Relaxed point defects in LuInO3 (Ibca)

Each is one defect in a periodic cell, named by the atoms that it adds and removes. Nearby atoms may have rearranged, and its site needn't be the most stable one. Unless it was free, the lattice is the bulk crystal's, which may come from another functional.

One interstitial In atom (In17Lu16O48, charge +2, atomic moments summing to 0.7 μB), loosely relaxed in r2SCAN:
81
Lattice="0 -10.2191 0 0 0 10.2824 -10.3251 0 0" pbc="T T T"
In -2.567 -7.975 0.007
O -1.377 -1.432 0.862
O -6.67 -8.838 0.967
O -3.731 -6.454 0.97
O -8.844 -3.765 0.967
O -9.351 -6.591 1.343
O -6.598 -5.994 1.33
O -4.145 -3.641 1.338
O -6.157 -1.45 1.339
O -1.019 -8.826 1.364
O -1.336 -4.135 1.468
O -8.979 -0.999 1.453
O -3.841 -9.213 1.621
In -5.367 -7.494 2.028
In -10.277 -2.596 2.192
Lu -2.114 -0.214 2.392
Lu -8.109 -5.101 2.568
Lu -2.903 -5.119 2.558
Lu -7.424 -0.001 2.555
In -0.015 -7.664 2.887
In -5.181 -2.58 2.873
O -8.997 -9.198 3.676
O -1.341 -6.121 3.726
O -6.488 -4.157 3.671
O -0.998 -1.501 3.746
O -6.09 -8.825 3.83
O -4.17 -6.681 3.767
O -9.317 -3.633 3.773
O -3.858 -0.882 3.786
In -3.911 -8.868 3.882
O -1.639 -8.9 4.13
O -8.861 -6.453 4.149
O -3.694 -3.744 4.119
O -6.696 -1.424 4.096
Lu -10.286 -5.061 5.13
In -7.777 -2.931 5.132
In -2.562 -2.241 5.144
Lu -10.324 -0.012 5.125
In -7.769 -7.968 5.161
Lu -5.15 -5.092 5.155
In -2.365 -7.186 5.362
Lu -5.472 -0.375 5.463
O -3.771 -8.919 6.067
O -6.607 -6.449 6.112
O -1.464 -3.763 6.116
O -8.833 -1.322 6.091
O -9.368 -8.755 6.481
O -6.147 -3.605 6.468
O -6.553 -9.194 6.64
O -0.859 -6.477 6.586
O -3.778 -6.117 6.612
O -8.975 -4.085 6.599
O -4.105 -1.553 6.57
O -1.331 -0.995 6.582
In -5.166 -7.658 7.38
In -10.318 -2.546 7.367
Lu -8.126 -10.213 7.728
Lu -7.408 -5.102 7.694
Lu -2.214 -5.064 7.747
Lu -2.891 -0.017 7.741
In -10.302 -7.666 8.088
In -5.166 -2.574 8.105
O -1.328 -9.212 8.825
O -8.98 -6.094 8.809
O -3.813 -4.093 8.808
O -6.482 -0.969 8.799
O -4.135 -8.748 8.941
O -6.155 -6.571 8.913
O -0.983 -3.63 8.925
O -9.3 -1.479 8.915
O -8.85 -8.867 9.289
O -1.472 -6.448 9.317
O -6.638 -3.75 9.271
O -3.68 -1.325 9.341
In -7.787 -7.302 10.224
Lu -5.155 -5.071 10.227
Lu -10.277 -0.006 10.241
Lu -5.171 -10.207 10.274
Lu -10.317 -5.104 10.274
In -2.575 -2.916 10.254
In -7.736 -2.233 10.275

O in place of one Lu atom (In16Lu15O49, charge +1, atomic moments summing to 1.7 μB), loosely relaxed in r2SCAN:
80
Lattice="0 -10.2191 0 0 0 10.2824 -10.3251 0 0" pbc="T T T"
Lu -5.157 -5.102 0
In -2.573 -2.866 0.012
Lu -5.167 -0.037 0.087
O -6.53 -8.762 0.852
O -3.714 -6.454 0.988
O -8.904 -3.63 1.044
O -1.341 -1.368 1.017
O -1.005 -8.724 1.311
O -9.337 -6.529 1.316
O -6.154 -1.583 1.284
O -6.522 -6.077 1.444
O -1.367 -4.147 1.449
O -4.158 -3.619 1.358
O -3.786 -9.22 1.48
O -8.996 -0.748 1.705
In -5.205 -7.686 2.221
In -0.083 -2.65 2.314
O -8.18 -10.211 2.563
Lu -8.081 -5.109 2.569
Lu -2.963 -5.11 2.57
Lu -2.204 0 2.57
In -0.085 -7.569 2.823
In -5.206 -2.533 2.92
O -9.001 -9.466 3.428
O -1.367 -6.074 3.692
O -6.521 -4.147 3.696
O -3.785 -0.999 3.663
O -4.159 -6.603 3.783
O -9.337 -3.689 3.823
O -1.003 -1.496 3.827
O -6.156 -8.638 3.854
O -1.342 -8.853 4.125
O -8.903 -6.588 4.095
O -3.715 -3.766 4.153
O -6.53 -1.459 4.284
Lu -5.17 -10.186 5.054
In -2.574 -7.355 5.129
Lu -5.157 -5.118 5.141
In -7.665 -7.965 5.155
Lu 0 -5.146 5.174
In -7.746 -2.912 5.17
In -2.615 -2.257 5.158
Lu -0.022 -0.068 5.202
O -3.653 -8.887 6.099
O -6.63 -6.431 6.134
O -1.46 -3.779 6.125
O -8.848 -1.365 6.178
O -9.264 -8.761 6.389
O -1.001 -6.605 6.498
O -6.143 -3.652 6.507
O -4.145 -1.453 6.484
O -6.454 -9.211 6.608
O -3.811 -6.124 6.596
O -8.98 -4.118 6.607
O -1.316 -1.007 6.632
In -5.129 -7.671 7.386
In -10.298 -2.562 7.405
Lu -7.384 -5.11 7.711
Lu -2.257 -5.109 7.71
Lu -8.013 0.001 7.712
Lu -2.934 -0.001 7.71
In -10.299 -7.657 8.016
In -5.128 -2.55 8.036
O -1.32 -9.207 8.788
O -8.981 -6.1 8.813
O -3.813 -4.097 8.827
O -6.453 -1.009 8.813
O -4.147 -8.769 8.939
O -6.143 -6.568 8.915
O -1.001 -3.613 8.923
O -9.264 -1.458 9.032
O -8.851 -8.855 9.244
O -1.462 -6.439 9.296
O -6.632 -3.79 9.289
O -3.649 -1.332 9.325
Lu -0.028 -10.155 10.215
Lu -0.001 -5.073 10.248
In -2.615 -7.963 10.264
In -7.748 -7.307 10.251
In -7.664 -2.253 10.268

O in place of one Lu atom (In16Lu15O49, charge -1), loosely relaxed in r2SCAN:
80
Lattice="0 -10.2191 0 0 0 10.2824 -10.3251 0 0" pbc="T T T"
Lu -5.165 -5.093 0.003
In -2.593 -2.865 0.016
Lu -5.216 -0.03 0.103
O -6.489 -8.718 0.766
O -3.716 -6.452 0.972
O -8.896 -3.661 1.018
O -1.389 -1.358 0.984
O -1.029 -8.71 1.307
O -9.336 -6.55 1.312
O -6.155 -1.617 1.259
O -6.53 -6.03 1.434
O -4.146 -3.632 1.373
O -3.784 -9.233 1.467
O -1.344 -4.13 1.455
O -9.204 -0.742 1.753
In -5.246 -7.706 2.199
In -0.051 -2.602 2.306
Lu -8.1 -5.11 2.564
Lu -2.954 -5.112 2.564
O -8.272 0.001 2.589
Lu -2.218 -0.004 2.561
In -0.043 -7.624 2.837
In -5.254 -2.522 2.922
O -9.062 -9.362 3.526
O -3.785 -1.001 3.649
O -4.137 -6.593 3.748
O -1.345 -6.095 3.677
O -6.531 -4.194 3.692
O -9.336 -3.671 3.82
O -1.035 -1.508 3.833
O -6.111 -8.613 3.866
O -1.395 -8.871 4.139
O -8.892 -6.542 4.115
O -3.721 -3.778 4.153
O -6.482 -1.512 4.368
Lu -5.206 -10.2 5.024
In -7.678 -8.01 5.09
In -2.593 -7.361 5.111
Lu -5.17 -5.149 5.116
Lu -0.003 -5.135 5.154
In -7.723 -2.902 5.172
In -2.635 -2.255 5.15
Lu -0.024 -0.074 5.183
O -3.666 -8.886 6.106
O -6.647 -6.465 6.119
O -1.469 -3.778 6.125
O -8.871 -1.369 6.189
O -9.295 -8.757 6.393
O -1.008 -6.599 6.486
O -6.125 -3.702 6.518
O -4.14 -1.46 6.49
O -6.479 -9.226 6.606
O -3.813 -6.13 6.584
O -8.987 -4.119 6.603
O -1.329 -1.018 6.639
In -5.148 -7.688 7.366
In -10.311 -2.563 7.406
Lu -7.384 -5.126 7.694
Lu -2.265 -5.114 7.703
Lu -8.028 -0.001 7.701
Lu -2.953 -0.004 7.709
In -10.312 -7.664 8.008
In -5.142 -2.55 8.032
O -1.334 -9.206 8.793
O -8.987 -6.106 8.812
O -3.81 -4.1 8.824
O -6.475 -1.013 8.791
O -4.149 -8.77 8.92
O -6.126 -6.538 8.886
O -1.007 -3.627 8.926
O -9.284 -1.468 9.032
O -8.866 -8.857 9.224
O -1.468 -6.444 9.285
O -6.641 -3.785 9.27
O -3.674 -1.345 9.308
Lu -0.013 -10.146 10.238
In -7.724 -7.322 10.242
In -2.633 -7.975 10.258
Lu -0.006 -5.09 10.259
In -7.67 -2.25 10.278

O in place of one Lu atom (In16Lu15O49, charge -3), loosely relaxed in r2SCAN:
80
Lattice="0 -10.2191 0 0 0 10.2824 -10.3251 0 0" pbc="T T T"
In -7.752 -2.199 0.023
Lu -5.058 -0.039 0.035
O -3.682 -6.461 0.945
O -6.58 -8.893 0.983
O -8.798 -3.822 0.972
O -1.326 -1.244 0.954
O -9.276 -6.555 1.344
O -1.313 -4.103 1.422
O -4.262 -3.776 1.369
O -6.075 -1.474 1.354
O -3.826 -9.186 1.483
O -1.178 -8.481 1.495
O -6.491 -6.145 1.451
O -2.665 -1.724 1.573
O -8.841 -1.155 1.575
In -5.131 -7.674 2.224
In -10.282 -2.511 2.192
Lu -2.894 -5.115 2.523
Lu -7.399 -0.001 2.536
Lu -2.172 -10.101 2.553
Lu -8.044 -5.099 2.555
In -10.3 -7.628 2.903
In -5.058 -2.501 2.9
O -8.955 -9.183 3.66
O -1.333 -6.07 3.711
O -6.462 -4.089 3.67
O -6.146 -8.716 3.809
O -4.134 -6.561 3.78
O -9.309 -3.65 3.758
O -0.941 -1.436 3.783
O -3.794 -0.904 3.779
O -3.643 -3.742 4.14
O -6.588 -1.335 4.136
O -8.825 -6.437 4.154
O -1.428 -8.841 4.26
Lu -10.276 -10.202 5.135
Lu -10.303 -5.094 5.129
Lu -5.131 -5.085 5.124
In -7.725 -2.858 5.095
In -2.536 -2.175 5.107
Lu -5.171 -10.204 5.172
In -7.732 -7.987 5.157
In -2.552 -7.323 5.171
O -8.82 -1.329 6.048
O -3.699 -8.85 6.134
O -6.606 -6.428 6.112
O -1.442 -3.739 6.106
O -9.301 -8.738 6.458
O -0.952 -6.545 6.509
O -8.945 -4.103 6.54
O -6.139 -3.62 6.471
O -4.144 -1.473 6.482
O -6.515 -9.212 6.616
O -3.808 -6.103 6.594
O -1.304 -0.994 6.585
In -5.168 -7.681 7.381
In -10.287 -2.541 7.363
Lu -2.854 -10.192 7.717
Lu -7.393 -5.071 7.707
Lu -2.208 -5.109 7.693
Lu -8.107 -0.022 7.801
In -5.165 -2.522 8.038
In -10.266 -7.695 8.095
O -1.425 -9.016 8.672
O -8.98 -6.031 8.791
O -3.842 -4.142 8.781
O -9.085 -1.693 8.786
O -6.417 -0.948 8.835
O -4.186 -8.753 8.941
O -6.176 -6.57 8.898
O -1.013 -3.626 8.902
O -8.722 -8.764 9.167
O -3.635 -1.372 9.226
O -1.468 -6.354 9.308
O -6.598 -3.743 9.29
In -2.498 -7.992 10.245
In -2.619 -2.971 10.196
In -7.733 -7.378 10.279
Lu -10.284 -5.093 10.265
Lu -5.174 -5.147 10.263

O in place of one Lu atom (In16Lu15O49, charge -5), loosely relaxed in r2SCAN:
80
Lattice="0 -10.2191 0 0 0 10.2824 -10.3251 0 0" pbc="T T T"
In -2.622 -7.87 0.035
In -7.756 -7.35 0.04
Lu -0.142 -5.11 0.003
Lu -10.264 -10.153 0.081
Lu -5.072 -10.137 0.091
In -2.751 -2.737 0.112
In -7.823 -2.244 0.073
Lu -5.398 -4.855 0.175
O -9.107 -3.757 0.835
O -6.522 -8.8 0.862
O -3.783 -6.321 0.941
O -1.434 -1.296 0.906
O -9.368 -6.525 1.329
O -1.016 -8.704 1.351
O -4.059 -3.754 1.42
O -8.972 -1.036 1.391
O -3.76 -8.905 1.506
O -6.589 -6.139 1.501
O -1.377 -4.083 1.505
O -6.618 -3.274 1.478
O -4.226 -1.217 1.502
In -0.012 -2.486 2.173
In -5.285 -7.651 2.258
Lu -8.051 -4.872 2.447
Lu -2.456 -0.085 2.471
Lu -2.949 -5.129 2.576
In -5.192 -2.5 2.849
In -10.308 -7.649 2.909
O -9.036 -9.096 3.728
O -1.344 -6.114 3.687
O -1.033 -1.466 3.736
O -4.142 -6.542 3.812
O -9.373 -3.561 3.765
O -6.641 -4.316 3.932
O -6.067 -8.552 3.963
O -3.701 -0.816 4.01
O -8.867 -6.342 4.139
O -1.528 -8.886 4.15
O -3.755 -3.717 4.165
O -6.462 -1.504 4.218
In -7.778 -7.96 5.033
Lu -10.299 0 5.013
Lu -5.284 -10.182 5.119
In -2.608 -7.365 5.134
Lu -0.017 -5.067 5.088
In -7.726 -2.875 5.127
Lu -5.177 -5.116 5.175
In -2.634 -2.176 5.175
O -1.531 -3.732 6.123
O -8.841 -1.329 6.119
O -3.748 -8.812 6.182
O -6.664 -6.495 6.175
O -9.345 -8.757 6.504
O -1.043 -6.521 6.485
O -6.167 -3.657 6.534
O -9.05 -4.076 6.589
O -4.224 -1.431 6.551
O -1.333 -0.962 6.573
O -6.506 -9.243 6.723
O -3.86 -6.106 6.661
In -5.216 -7.643 7.443
In -0.049 -2.521 7.383
Lu -8.104 -10.207 7.747
Lu -2.909 -10.163 7.677
Lu -7.479 -5.124 7.689
Lu -2.351 -5.028 7.74
In -0.043 -7.651 8.016
In -5.23 -2.498 8.068
O -1.339 -9.172 8.835
O -9.082 -6.093 8.809
O -3.936 -4.05 8.886
O -1.107 -3.592 8.931
O -9.386 -1.42 8.892
O -4.127 -8.709 8.956
O -6.225 -6.496 8.969
O -6.792 -3.709 9.128
O -3.676 -1.289 9.149
O -6.546 -0.969 9.053
O -1.57 -6.421 9.229
O -8.869 -8.829 9.273

O in place of one Lu atom (In16Lu15O49, charge -2, atomic moments summing to 0.9 μB), loosely relaxed in r2SCAN:
80
Lattice="0 -10.2191 0 0 0 10.2824 -10.3251 0 0" pbc="T T T"
In -7.739 -7.377 0.003
In -7.768 -2.212 0.02
Lu -5.101 -0.023 0.02
O -1.197 -0.996 0.898
O -6.604 -8.898 0.982
O -3.7 -6.446 0.953
O -8.786 -3.842 1.003
O -2.451 -1.459 1.235
O -9.28 -6.562 1.346
O -4.184 -3.713 1.337
O -1.319 -3.979 1.434
O -6.088 -1.479 1.353
O -3.861 -9.211 1.504
O -6.488 -6.149 1.462
O -1.261 -8.383 1.559
O -8.87 -1.172 1.573
In -5.143 -7.677 2.229
In -10.209 -2.567 2.266
Lu -2.877 -5.128 2.535
Lu -7.405 -0.006 2.539
Lu -2.2 -9.998 2.646
Lu -8.033 -5.128 2.58
In -10.28 -7.614 2.922
In -5.09 -2.524 2.9
O -8.972 -9.202 3.647
O -1.315 -6.047 3.72
O -6.454 -4.105 3.669
O -0.975 -1.429 3.712
O -3.774 -0.945 3.736
O -6.154 -8.735 3.803
O -4.126 -6.566 3.776
O -9.281 -3.675 3.807
O -3.655 -3.755 4.119
O -6.588 -1.347 4.133
O -8.822 -6.464 4.167
O -1.427 -8.829 4.311
Lu -5.134 -5.106 5.127
In -7.706 -2.867 5.123
In -2.545 -2.2 5.106
Lu -10.269 0 5.133
In -7.73 -8.015 5.168
In -2.558 -7.312 5.192
Lu -10.285 -5.122 5.169
Lu -5.16 -0.001 5.159
O -8.821 -1.336 6.049
O -3.701 -8.866 6.137
O -6.609 -6.444 6.117
O -1.442 -3.754 6.102
O -9.312 -8.761 6.456
O -0.952 -6.566 6.529
O -6.138 -3.635 6.47
O -4.143 -1.483 6.477
O -6.514 -9.234 6.604
O -3.805 -6.12 6.585
O -8.939 -4.104 6.563
O -1.312 -1.006 6.566
In -5.178 -7.694 7.38
In -10.29 -2.549 7.355
Lu -2.859 -10.204 7.722
Lu -7.39 -5.086 7.716
Lu -2.211 -5.132 7.681
Lu -8.111 -0.032 7.795
In -5.185 -2.525 8.029
In -10.269 -7.718 8.116
O -1.429 -9.04 8.731
O -3.873 -4.179 8.747
O -8.995 -6.024 8.8
O -9.095 -1.708 8.789
O -6.43 -0.956 8.825
O -4.189 -8.766 8.936
O -6.17 -6.577 8.911
O -1.025 -3.626 8.899
O -8.722 -8.759 9.156
O -3.652 -1.397 9.233
O -1.483 -6.334 9.33
O -6.604 -3.745 9.294
In -2.663 -3.075 10.134
In -2.519 -7.969 10.245
Lu -10.281 -5.091 10.274
Lu -5.193 -5.145 10.274

O in place of one Lu atom (In16Lu15O49, charge -4, atomic moments summing to 0.9 μB), loosely relaxed in r2SCAN:
80
Lattice="0 -10.2191 0 0 0 10.2824 -10.3251 0 0" pbc="T T T"
Lu -5.117 -10.104 0.032
In -2.626 -7.884 0.043
In -7.751 -7.338 0.03
In -2.621 -2.793 0.004
Lu -10.259 -10.152 0.089
In -7.841 -2.255 0.064
Lu -5.405 -4.824 0.175
O -9.103 -3.768 0.839
O -6.528 -8.791 0.851
O -1.459 -1.29 0.924
O -3.782 -6.324 0.979
O -9.357 -6.531 1.33
O -1.034 -8.693 1.359
O -4.02 -3.622 1.375
O -8.977 -1.043 1.399
O -3.795 -8.994 1.512
O -6.574 -6.126 1.494
O -1.368 -4.089 1.476
O -6.605 -3.283 1.465
O -4.331 -1.215 1.564
In -0.006 -2.493 2.181
In -5.285 -7.644 2.257
Lu -8.042 -4.878 2.444
Lu -2.377 -0.048 2.519
Lu -2.944 -5.084 2.583
In -10.297 -7.641 2.909
In -5.272 -2.567 2.951
O -9.04 -9.1 3.722
O -1.353 -6.102 3.674
O -1.041 -1.472 3.748
O -4.134 -6.529 3.795
O -9.368 -3.565 3.77
O -6.609 -4.275 3.912
O -3.739 -0.83 3.948
O -6.051 -8.535 3.969
O -1.523 -8.886 4.146
O -8.861 -6.334 4.135
O -3.762 -3.718 4.169
O -6.506 -1.477 4.269
Lu -10.281 -10.217 5.025
In -7.779 -7.966 5.033
Lu -5.282 -10.163 5.12
In -2.616 -7.365 5.127
Lu -0.017 -5.07 5.089
Lu -5.19 -5.144 5.181
In -7.746 -2.877 5.152
In -2.636 -2.171 5.171
O -1.535 -3.733 6.116
O -8.857 -1.33 6.138
O -3.733 -8.822 6.192
O -6.679 -6.491 6.17
O -9.344 -8.754 6.503
O -1.042 -6.535 6.475
O -6.162 -3.661 6.528
O -4.206 -1.429 6.55
O -3.856 -6.117 6.649
O -9.05 -4.079 6.59
O -1.341 -0.958 6.576
O -6.514 -9.23 6.724
In -5.219 -7.637 7.44
In -0.042 -2.515 7.37
Lu -8.111 -10.204 7.749
Lu -2.911 -10.169 7.693
Lu -7.476 -5.124 7.689
Lu -2.342 -5.053 7.72
In -0.048 -7.66 8.017
In -5.223 -2.509 8.059
O -9.069 -6.109 8.804
O -1.351 -9.173 8.854
O -3.916 -4.062 8.87
O -1.075 -3.612 8.907
O -9.396 -1.419 8.902
O -4.133 -8.703 8.958
O -6.205 -6.475 8.971
O -6.548 -0.978 9.033
O -6.787 -3.703 9.124
O -1.574 -6.429 9.234
O -3.691 -1.3 9.205
O -8.875 -8.829 9.277
Lu -0.114 -5.139 10.278

O in place of one In atom (In15Lu16O49, charge +1, atomic moments summing to 1.8 μB), loosely relaxed in r2SCAN:
80
Lattice="0 -10.2191 0 0 0 10.2824 -10.3251 0 0" pbc="T T T"
Lu -5.194 -5.071 0.008
In -2.597 -2.841 0.023
In -7.729 -2.267 0.023
Lu -5.132 -0.036 0.009
O -6.586 -8.906 0.985
O -3.74 -6.421 0.986
O -8.868 -3.835 1.007
O -1.459 -1.274 1.008
O -0.779 -8.532 1.347
O -9.558 -6.793 1.346
O -3.707 -9.164 1.402
O -6.621 -6.164 1.401
O -4.174 -3.619 1.358
O -6.152 -1.493 1.356
O -1.356 -4.07 1.458
O -8.97 -1.037 1.458
O -0.003 -7.663 2.148
In -5.163 -7.663 2.223
In -0.001 -2.554 2.28
Lu -2.25 -10.202 2.639
Lu -8.076 -5.123 2.639
Lu -2.934 -5.08 2.587
Lu -7.39 -0.029 2.588
In -5.162 -2.554 2.931
O -6.511 -4.121 3.659
O -3.815 -0.987 3.66
O -8.864 -9.36 3.826
O -6.133 -8.761 3.769
O -4.192 -6.565 3.768
O -1.457 -5.969 3.824
O -9.328 -3.647 3.809
O -0.998 -1.46 3.808
O -3.714 -3.741 4.165
O -6.61 -1.368 4.165
O -1.606 -8.965 4.253
O -8.716 -6.358 4.257
Lu -5.151 -10.217 5.14
Lu -0.023 -10.14 5.149
In -7.758 -8.004 5.134
In -2.568 -7.325 5.135
Lu -5.176 -5.111 5.14
In -2.561 -2.233 5.15
Lu -10.303 -5.185 5.152
In -7.765 -2.874 5.15
O -3.695 -8.862 6.138
O -6.632 -6.466 6.14
O -1.46 -3.763 6.132
O -8.866 -1.345 6.132
O -6.183 -3.643 6.492
O -4.143 -1.466 6.492
O -6.5 -9.228 6.583
O -9.324 -8.738 6.56
O -1.003 -6.588 6.559
O -3.826 -6.099 6.581
O -9 -4.117 6.636
O -1.325 -0.991 6.635
In -5.162 -7.664 7.332
In 0 -2.554 7.331
Lu -2.903 -10.216 7.709
Lu -7.423 -5.111 7.71
Lu -2.273 -5.083 7.684
Lu -8.052 -0.025 7.684
In -5.163 -2.553 8.033
In -0.002 -7.663 8.102
O -3.838 -4.096 8.842
O -6.489 -1.011 8.842
O -4.211 -8.764 8.899
O -6.114 -6.563 8.9
O -1.023 -3.6 8.926
O -9.304 -1.507 8.927
O -1.371 -9.194 8.95
O -8.956 -6.133 8.951
O -8.84 -8.911 9.313
O -1.487 -6.416 9.312
O -6.655 -3.767 9.286
O -3.671 -1.34 9.286
In -2.7 -7.905 10.181
In -7.628 -7.422 10.182
Lu -0.059 -5.004 10.222
Lu -10.268 -0.103 10.223

O in place of one In atom (In15Lu16O49, charge -1), loosely relaxed in r2SCAN:
80
Lattice="0 -10.2191 0 0 0 10.2824 -10.3251 0 0" pbc="T T T"
Lu -5.186 -5.09 0.009
In -2.596 -2.85 0.019
In -7.734 -2.273 0.017
Lu -5.145 -0.034 0.006
O -6.602 -8.907 0.976
O -3.729 -6.437 0.977
O -8.874 -3.832 0.988
O -1.458 -1.284 0.988
O -0.818 -8.555 1.238
O -9.521 -6.767 1.26
O -4.177 -3.62 1.345
O -6.153 -1.504 1.343
O -3.742 -9.191 1.411
O -6.599 -6.153 1.408
O -1.362 -4.074 1.455
O -8.967 -1.048 1.453
O -0.11 -7.58 2.072
In -5.167 -7.671 2.207
In -0.002 -2.561 2.265
Lu -2.226 -10.171 2.625
Lu -8.115 -5.172 2.624
Lu -2.931 -5.099 2.606
Lu -7.399 -0.025 2.604
In -5.169 -2.563 2.924
O -6.535 -4.133 3.645
O -3.8 -0.992 3.645
O -6.099 -8.775 3.755
O -4.237 -6.567 3.753
O -9.333 -3.653 3.793
O -0.999 -1.467 3.789
O -8.813 -9.436 3.882
O -1.536 -5.884 3.913
O -1.638 -8.975 4.246
O -3.75 -3.735 4.169
O -6.586 -1.386 4.17
O -8.701 -6.361 4.252
Lu -5.13 -10.208 5.122
Lu -0.03 -10.117 5.12
In -7.773 -8.017 5.102
In -2.563 -7.321 5.109
Lu -10.303 -5.218 5.13
Lu -5.202 -5.135 5.121
In -7.776 -2.882 5.135
In -2.556 -2.242 5.134
O -1.457 -3.754 6.143
O -8.877 -1.365 6.137
O -3.708 -8.849 6.157
O -6.626 -6.493 6.156
O -6.186 -3.653 6.486
O -4.147 -1.472 6.487
O -6.497 -9.249 6.576
O -9.329 -8.744 6.564
O -1 -6.598 6.571
O -3.836 -6.092 6.579
O -8.997 -4.12 6.637
O -1.337 -0.998 6.625
In -5.166 -7.672 7.344
In -0.006 -2.557 7.333
Lu -2.908 -10.214 7.695
Lu -7.421 -5.13 7.698
Lu -2.268 -5.092 7.67
Lu -8.064 -0.032 7.666
In -5.165 -2.563 8.026
In -0.003 -7.672 8.097
O -3.842 -4.106 8.831
O -6.49 -1.018 8.828
O -1.36 -9.22 8.9
O -4.191 -8.76 8.921
O -6.137 -6.584 8.922
O -8.966 -6.128 8.911
O -1.032 -3.607 8.929
O -9.302 -1.51 8.93
O -8.829 -8.919 9.291
O -1.498 -6.421 9.296
O -6.65 -3.779 9.28
O -3.681 -1.346 9.28
In -2.643 -7.934 10.223
In -7.687 -7.412 10.225
Lu -0.062 -5.046 10.242
Lu -10.265 -0.072 10.242

O in place of one In atom (In15Lu16O49, charge -3), loosely relaxed in r2SCAN:
80
Lattice="0 -10.2191 0 0 0 10.2824 -10.3251 0 0" pbc="T T T"
O -7.079 -5.944 0.795
O -3.689 -6.534 0.977
O -8.912 -3.72 0.955
O -1.466 -1.364 0.953
O -6.51 -8.952 1.109
O -4.17 -3.651 1.348
O -6.189 -1.518 1.33
O -3.758 -9.318 1.398
O -1.013 -8.8 1.353
O -1.403 -4.103 1.414
O -8.994 -1.005 1.446
O -9.723 -6.347 1.558
O -6.164 -5.997 2.011
In -5.096 -7.836 2.246
In -0.026 -2.593 2.181
Lu -7.41 -10.216 2.537
Lu -8.166 -5.157 2.516
Lu -2.929 -5.156 2.533
Lu -2.226 -0.059 2.538
In -0.06 -7.676 2.93
In -5.196 -2.587 2.888
O -9.011 -9.239 3.656
O -6.58 -4.052 3.707
O -3.83 -1.031 3.673
O -4.149 -6.655 3.773
O -1.4 -6.1 3.755
O -9.382 -3.672 3.759
O -1.013 -1.514 3.775
O -6.151 -8.806 3.852
O -1.497 -8.91 4.141
O -3.715 -3.8 4.124
O -8.873 -6.491 4.187
O -6.64 -1.344 4.152
In -7.753 -8.025 5.12
In -2.577 -7.354 5.144
Lu -5.215 -5.152 5.084
In -7.761 -2.895 5.123
In -2.59 -2.284 5.122
Lu -0.005 -0.025 5.124
Lu -10.309 -5.152 5.165
Lu -5.174 -0.054 5.158
O -6.652 -6.487 6.047
O -3.677 -8.919 6.113
O -1.478 -3.799 6.117
O -8.867 -1.343 6.094
O -9.339 -8.77 6.428
O -1.009 -6.632 6.505
O -3.791 -6.099 6.498
O -8.948 -4.073 6.536
O -6.147 -3.674 6.469
O -4.15 -1.525 6.488
O -6.49 -9.242 6.601
O -1.346 -1.036 6.576
In -5.125 -7.68 7.31
In -10.315 -2.594 7.358
Lu -8.096 -10.212 7.713
Lu -7.39 -5.187 7.75
Lu -2.264 -5.145 7.718
Lu -2.919 -0.045 7.722
In -10.257 -7.675 8.077
In -5.174 -2.606 8.052
O -9.155 -5.955 8.598
O -5.835 -6.367 8.669
O -1.369 -9.248 8.809
O -3.82 -4.118 8.836
O -6.512 -1.017 8.79
O -4.159 -8.796 8.892
O -1.047 -3.63 8.895
O -9.325 -1.514 8.906
O -8.933 -8.959 9.18
O -1.512 -6.481 9.284
O -6.635 -3.74 9.263
O -3.714 -1.366 9.285
Lu -5.234 -10.193 10.248
Lu -10.288 -5.155 10.234
Lu -10.273 -10.182 10.258
In -2.575 -8.031 10.25
Lu -5.212 -5.18 10.28
In -2.603 -2.898 10.267
In -7.756 -2.254 10.259

O in place of one In atom (In15Lu16O49, charge -5), loosely relaxed in r2SCAN:
80
Lattice="0 -10.2191 0 0 0 10.2824 -10.3251 0 0" pbc="T T T"
Lu -10.276 -10.2 0.007
O -7.696 -5.381 0.09
Lu -5.496 -5.212 0.153
O -3.716 -6.525 0.955
O -9.007 -3.549 1.029
O -1.49 -1.381 0.974
O -6.515 -8.943 1.096
O -3.773 -9.299 1.435
O -1.023 -8.808 1.371
O -1.396 -4.155 1.412
O -4.195 -3.662 1.359
O -6.185 -1.494 1.354
O -9.705 -6.41 1.548
O -9.004 -0.928 1.483
In -5.138 -7.762 2.242
O -6.063 -5.928 2.201
In -0.074 -2.624 2.238
Lu -8.069 -5.19 2.318
Lu -7.403 -10.195 2.548
Lu -2.936 -5.191 2.506
Lu -2.241 -0.06 2.543
In -5.197 -2.594 2.9
In -0.057 -7.666 2.958
O -9.006 -9.245 3.68
O -6.632 -3.971 3.693
O -3.827 -1.05 3.684
O -4.044 -6.748 3.804
O -1.356 -6.075 3.768
O -9.391 -3.707 3.8
O -1.041 -1.53 3.802
O -6.148 -8.788 3.862
O -3.734 -3.841 4.125
O -1.483 -8.936 4.15
O -8.818 -6.497 4.157
O -6.639 -1.305 4.178
Lu -5.299 -5.239 4.958
In -7.751 -8.017 5.144
In -7.741 -2.904 5.147
In -2.593 -2.345 5.133
Lu -10.32 -0.051 5.125
In -2.563 -7.359 5.151
Lu -10.217 -5.19 5.213
Lu -5.164 -0.035 5.154
O -3.661 -8.936 6.138
O -6.661 -6.501 6.119
O -1.449 -3.83 6.136
O -8.847 -1.33 6.11
O -9.347 -8.801 6.422
O -6.101 -3.74 6.449
O -1.062 -6.696 6.479
O -3.812 -6.075 6.484
O -4.132 -1.531 6.472
O -6.478 -9.241 6.603
O -8.884 -4.025 6.58
O -1.336 -1.058 6.591
In -5.094 -7.656 7.319
In -10.295 -2.611 7.375
Lu -8.085 -10.199 7.733
Lu -2.917 -0.068 7.735
Lu -2.246 -5.18 7.756
Lu -7.377 -5.209 7.943
In -0.005 -7.75 8.043
In -5.1 -2.64 8.021
O -9.306 -5.99 8.244
O -5.789 -6.427 8.749
O -1.383 -9.291 8.832
O -6.486 -0.938 8.794
O -4.135 -8.812 8.901
O -3.786 -4.162 8.87
O -0.978 -3.674 8.911
O -9.309 -1.502 8.917
O -8.961 -8.957 9.189
O -6.506 -3.566 9.219
O -1.452 -6.515 9.304
O -3.682 -1.388 9.293
Lu -9.993 -5.205 10.152
Lu -5.211 -10.196 10.262
In -2.578 -8.005 10.272
In -2.587 -2.984 10.278
In -7.742 -2.235 10.276
